Relaxed structures from a DFT study of Ru(EtCp)2 adsorbed on a free monolayer of MoS2

They can include metastable forms and reference structures, such as a clean host or a free molecule. Learned potentials proposed many of the starting structures, and made any amorphous part.

A slab (C14H18Mo16RuS32), relaxed in r2SCAN+rVV10 with the first atom held:
81
Lattice="12.6927 0 0 -6.3464 10.9922 0 0 0 27" pbc="T T F"
S 1.587 0.916 5
S 4.762 0.919 5.001
S 7.933 0.919 5.004
S 11.106 0.916 5.005
S 0.001 3.664 4.998
S 3.175 3.666 5
S 6.346 3.666 5.005
S 9.518 3.665 5.002
S -1.587 6.414 4.995
S 1.589 6.415 4.996
S 4.761 6.414 5.004
S 7.932 6.413 5.003
S -3.174 9.163 5
S 0.002 9.165 4.997
S 3.175 9.163 5.004
S 6.346 9.161 5.006
Mo 0 7.33 6.549
Mo 0.001 1.833 6.557
Mo 3.173 1.833 6.554
Mo 6.346 1.835 6.56
Mo 9.521 1.835 6.559
Mo -1.585 4.583 6.552
Mo 1.586 4.582 6.552
Mo 4.759 4.581 6.559
Mo 7.933 4.582 6.56
Mo -3.171 7.33 6.554
Mo 3.172 7.33 6.556
Mo 6.347 7.329 6.56
Mo -4.759 10.078 6.558
Mo -1.586 10.077 6.554
Mo 1.587 10.078 6.557
Mo 4.76 10.078 6.562
S 1.588 0.918 8.113
S 4.757 0.916 8.11
S 7.934 0.917 8.112
S 11.107 0.919 8.116
S 0.001 3.668 8.11
S 3.168 3.664 8.11
S 6.344 3.667 8.118
S 9.526 3.67 8.11
S -1.584 6.415 8.108
S 1.582 6.415 8.105
S 4.757 6.414 8.113
S 7.94 6.415 8.111
S -3.171 9.161 8.112
S -0.001 9.158 8.108
S 3.171 9.161 8.116
S 6.348 9.161 8.117
H 8.157 2.815 10.388
H 6.538 6.09 10.507
H 4.422 4.364 10.618
H 5.57 1.95 10.733
H 0.619 10.835 10.763
H 3.316 6.619 10.876
H 2.136 5.307 10.993
H -1.096 10.485 11.017
C -0.221 10.978 11.447
C 8.118 2.766 11.465
C 3.007 5.758 11.474
C 4.146 4.747 11.607
C 6.441 5.986 11.577
C 5.861 1.475 11.677
H 10.027 3.761 12.087
C 7.055 2.184 12.228
H 3.806 3.883 12.186
C 5.358 5.334 12.251
H 5.015 1.599 12.359
C 9.108 3.268 12.364
H 8.277 7.008 12.354
H 0.028 10.477 12.384
H 2.701 6.129 12.454
C 7.361 6.473 12.554
Ru 7.215 4.3 12.719
C 7.405 2.326 13.61
C 8.665 2.994 13.695
C 5.617 5.433 13.656
C 6.85 6.131 13.844
H 6.81 1.984 14.445
H 4.983 5.043 14.439
H 9.19 3.246 14.603
H 7.312 6.361 14.791

A slab (C14H18Mo16RuS32), relaxed in r2SCAN+rVV10 with the first atom held:
81
Lattice="12.6927 0 0 -6.3464 10.9922 0 0 0 27" pbc="T T F"
S 1.587 0.916 5
S 4.755 0.919 5.002
S 7.928 0.918 4.998
S 11.102 0.915 4.996
S -0.002 3.664 4.997
S 3.17 3.665 5.004
S 6.341 3.665 5.003
S 9.513 3.664 4.998
S -1.592 6.412 4.998
S 1.583 6.412 4.998
S 4.757 6.411 5.002
S 7.929 6.412 5.002
S -3.177 9.159 5.001
S -0.004 9.161 4.996
S 3.171 9.159 4.996
S 6.346 9.159 5
Mo -0.003 1.829 6.551
Mo 3.169 1.833 6.559
Mo 6.343 1.832 6.558
Mo 9.516 1.831 6.553
Mo -1.592 4.578 6.551
Mo 1.582 4.582 6.557
Mo 4.755 4.581 6.559
Mo 7.929 4.58 6.557
Mo -3.177 7.327 6.557
Mo -0.004 7.329 6.552
Mo 3.169 7.329 6.554
Mo 6.343 7.328 6.557
Mo -4.763 10.076 6.557
Mo -1.59 10.077 6.554
Mo 1.585 10.077 6.55
Mo 4.757 10.075 6.552
S 1.581 0.917 8.113
S 4.757 0.915 8.113
S 7.931 0.914 8.11
S 11.102 0.913 8.105
S -0.008 3.659 8.102
S 3.168 3.666 8.116
S 6.343 3.664 8.114
S 9.517 3.662 8.112
S -1.588 6.407 8.108
S 1.582 6.42 8.11
S 4.754 6.414 8.114
S 7.929 6.411 8.113
S -3.174 9.161 8.112
S 0.001 9.164 8.103
S 3.17 9.161 8.109
S 6.343 9.161 8.112
H 1.24 4.742 10.314
H -1.03 7.878 10.425
H -1.43 4.172 10.703
H -3.438 7.634 10.758
H -0.248 1.963 10.878
H -2.801 6.014 11.045
H 1.429 8.819 11.014
H 10.713 1.786 11.188
C 1.193 4.784 11.391
C -0.629 8.025 11.416
C -3.381 6.824 11.49
C -1.056 2.23 11.564
C -1.184 3.75 11.682
H 8.296 6.462 11.661
C 0.673 8.523 11.727
H 3.2 5.605 11.949
C 0.073 4.381 12.186
H -2.014 4.001 12.349
C 2.233 5.237 12.256
H -0.829 1.781 12.533
Ru 0.479 6.503 12.535
C -1.323 7.755 12.637
C -2.745 7.307 12.787
C 0.794 8.568 13.149
H -3.332 8.145 13.183
H -2.794 6.52 13.547
C 0.438 4.582 13.556
C 1.765 5.112 13.6
C -0.432 8.09 13.707
H 1.658 8.9 13.704
H -0.189 4.368 14.409
H 2.317 5.37 14.491
H -0.659 8.005 14.76

A slab (C14H18Mo16RuS32), relaxed in r2SCAN+rVV10 with the first atom held:
81
Lattice="12.6927 0 0 -6.3464 10.9922 0 0 0 27" pbc="T T F"
S 1.587 0.916 5
S 4.756 0.91 4.994
S 7.935 0.908 4.991
S 11.109 0.911 4.997
S 0.003 3.657 4.996
S 3.174 3.659 4.998
S 6.346 3.659 4.991
S 9.519 3.657 4.991
S -1.586 6.407 4.99
S 1.588 6.405 4.994
S 4.762 6.408 4.995
S 7.932 6.408 4.992
S -3.174 9.158 4.993
S 0.001 9.156 4.992
S 3.175 9.156 4.994
S 6.347 9.156 4.996
Mo 6.347 1.823 6.544
Mo 9.52 1.826 6.548
Mo -1.587 4.573 6.546
Mo 7.934 4.575 6.547
Mo -3.172 7.325 6.546
Mo 0.002 7.323 6.546
Mo 3.173 7.324 6.548
Mo -1.586 10.071 6.549
Mo 1.587 10.071 6.549
Mo 0 1.828 6.555
Mo 3.175 1.828 6.554
Mo 1.587 4.575 6.553
Mo 4.761 4.575 6.551
Mo 6.348 7.324 6.551
Mo -4.759 10.073 6.551
Mo 4.76 10.071 6.552
S 1.588 0.911 8.11
S 4.763 0.91 8.105
S 7.933 0.91 8.104
S 11.104 0.911 8.109
S 6.35 3.648 8.098
S -0.003 3.662 8.109
S 3.176 3.661 8.11
S 9.517 3.657 8.101
S -1.584 6.406 8.094
S 1.586 6.41 8.106
S 4.756 6.41 8.102
S 7.94 6.408 8.105
S -3.172 9.155 8.105
S 0 9.154 8.104
S 3.172 9.155 8.106
S 6.348 9.156 8.107
H 6.31 5.363 10.155
H -2.589 5.274 10.474
H -1.536 7.503 10.817
H 7.147 7.854 10.827
H 4.64 8.008 10.917
H -3.276 7.742 10.976
H 9.523 2.72 11.116
C 6.274 5.268 11.227
H 5.398 9.54 11.37
H 5.846 3.09 11.535
C -2.746 4.893 11.471
C -2.319 7.867 11.486
H -2.152 8.935 11.639
C 5.269 8.496 11.666
C 9.641 3.539 11.81
C 6.619 7.785 11.783
C 6.026 4.068 11.957
C 6.461 6.345 12.15
Ru 8.004 4.822 12.479
H 7.246 8.291 12.524
H 4.732 8.474 12.616
C -2.673 5.663 12.675
C -2.307 7.11 12.807
C 9.527 3.46 13.231
C 6.057 4.395 13.348
H -1.307 7.178 13.253
C 6.324 5.796 13.464
H -2.988 7.584 13.52
H 9.304 2.572 13.802
C 9.755 4.767 13.761
H 5.906 3.708 14.166
H 6.406 6.35 14.388
H 9.743 5.038 14.807

A slab (C14H18Mo16RuS32), relaxed in r2SCAN+rVV10 with the first atom held:
81
Lattice="12.6927 0 0 -6.3464 10.9922 0 0 0 27" pbc="T T F"
S 1.587 0.916 5
S 4.763 0.918 5.001
S 7.933 0.917 5.003
S 11.106 0.916 5.004
S 0 3.665 5.004
S 3.175 3.667 5.004
S 6.348 3.666 5.006
S 9.519 3.666 5.005
S -1.587 6.412 5.005
S 1.586 6.411 5.003
S 4.763 6.413 5.006
S 7.931 6.414 5.008
S -3.174 9.159 5.001
S 0.001 9.159 5.001
S 3.174 9.16 5.003
S 6.344 9.16 5.006
Mo 0.002 1.833 6.558
Mo 3.175 1.833 6.556
Mo 6.348 1.833 6.56
Mo 9.519 1.833 6.558
Mo -1.586 4.58 6.561
Mo 1.587 4.58 6.56
Mo 4.761 4.58 6.561
Mo 7.933 4.581 6.562
Mo -3.172 7.329 6.56
Mo 0 7.328 6.559
Mo 3.173 7.327 6.557
Mo 6.346 7.331 6.565
Mo -4.76 10.077 6.557
Mo -1.585 10.078 6.555
Mo 1.586 10.077 6.557
Mo 4.759 10.077 6.561
S 1.592 0.917 8.111
S 4.76 0.916 8.113
S 7.934 0.915 8.116
S 11.107 0.921 8.111
S 0.001 3.663 8.117
S 3.174 3.663 8.115
S 6.347 3.664 8.118
S 9.52 3.664 8.117
S -1.585 6.412 8.116
S 1.587 6.412 8.115
S 4.756 6.412 8.117
S 7.934 6.413 8.118
S -3.171 9.164 8.108
S -0.001 9.161 8.114
S 3.168 9.155 8.11
S 6.347 9.167 8.12
H 4.15 10.299 10.37
H 6.255 7.341 10.482
H 0.366 0.413 10.707
H -3.338 7.107 10.728
H -4.494 9.341 10.71
H -2.178 8.418 10.978
H -0.542 1.862 11.077
C -3.039 7.904 11.412
C 4.211 10.382 11.444
C -0.078 0.977 11.535
C 6.319 7.44 11.556
C -4.198 8.874 11.656
H 1.811 1.943 11.97
H 2.472 9.152 12.142
C 11.545 0.138 12.161
H 4.585 6.219 12.277
H -2.722 7.437 12.347
C 7.314 8.19 12.262
H -3.866 9.683 12.312
C 3.322 9.774 12.382
C 1.009 1.426 12.5
C 5.435 6.843 12.506
Ru 5.338 9.012 12.701
H 1.44 0.571 13.024
H 0.611 2.112 13.251
C 4.911 10.972 13.556
C 7.035 8.044 13.66
C 3.758 10.139 13.692
C 5.879 7.218 13.811
H 11.816 0.418 14.368
H 7.61 8.485 14.462
H 3.297 9.841 14.621
H 5.423 6.926 14.745

The free adsorbate (C14H18Ru), relaxed in r2SCAN+rVV10:
33
C14H18Ru
Ru 0.987 0.531 0.482
C 1.167 -1.454 1.352
C 0.841 -1.579 -0.037
C -0.338 -2.296 -0.609
C -0.057 -3.785 -0.822
C 1.914 -0.982 -0.776
C 2.885 -0.49 0.149
C 2.422 -0.782 1.468
H 0.56 -1.811 2.171
H -1.194 -2.174 0.061
H -0.617 -1.832 -1.559
H 0.782 -3.927 -1.506
H -0.927 -4.294 -1.239
H 0.201 -4.269 0.122
H 1.973 -0.919 -1.852
H 3.807 0.012 -0.103
H 2.932 -0.541 2.388
C 0.206 2.191 -0.684
C -0.873 1.562 0.017
C -2.106 0.983 -0.594
C -3.209 2.03 -0.764
C -0.596 1.691 1.417
C 0.642 2.385 1.575
C 1.139 2.696 0.273
H 0.293 2.269 -1.758
H -1.857 0.547 -1.566
H -2.469 0.161 0.031
H -2.872 2.846 -1.406
H -3.486 2.46 0.199
H -4.103 1.592 -1.212
H -1.224 1.322 2.215
H 1.117 2.634 2.512
H 2.056 3.221 0.052
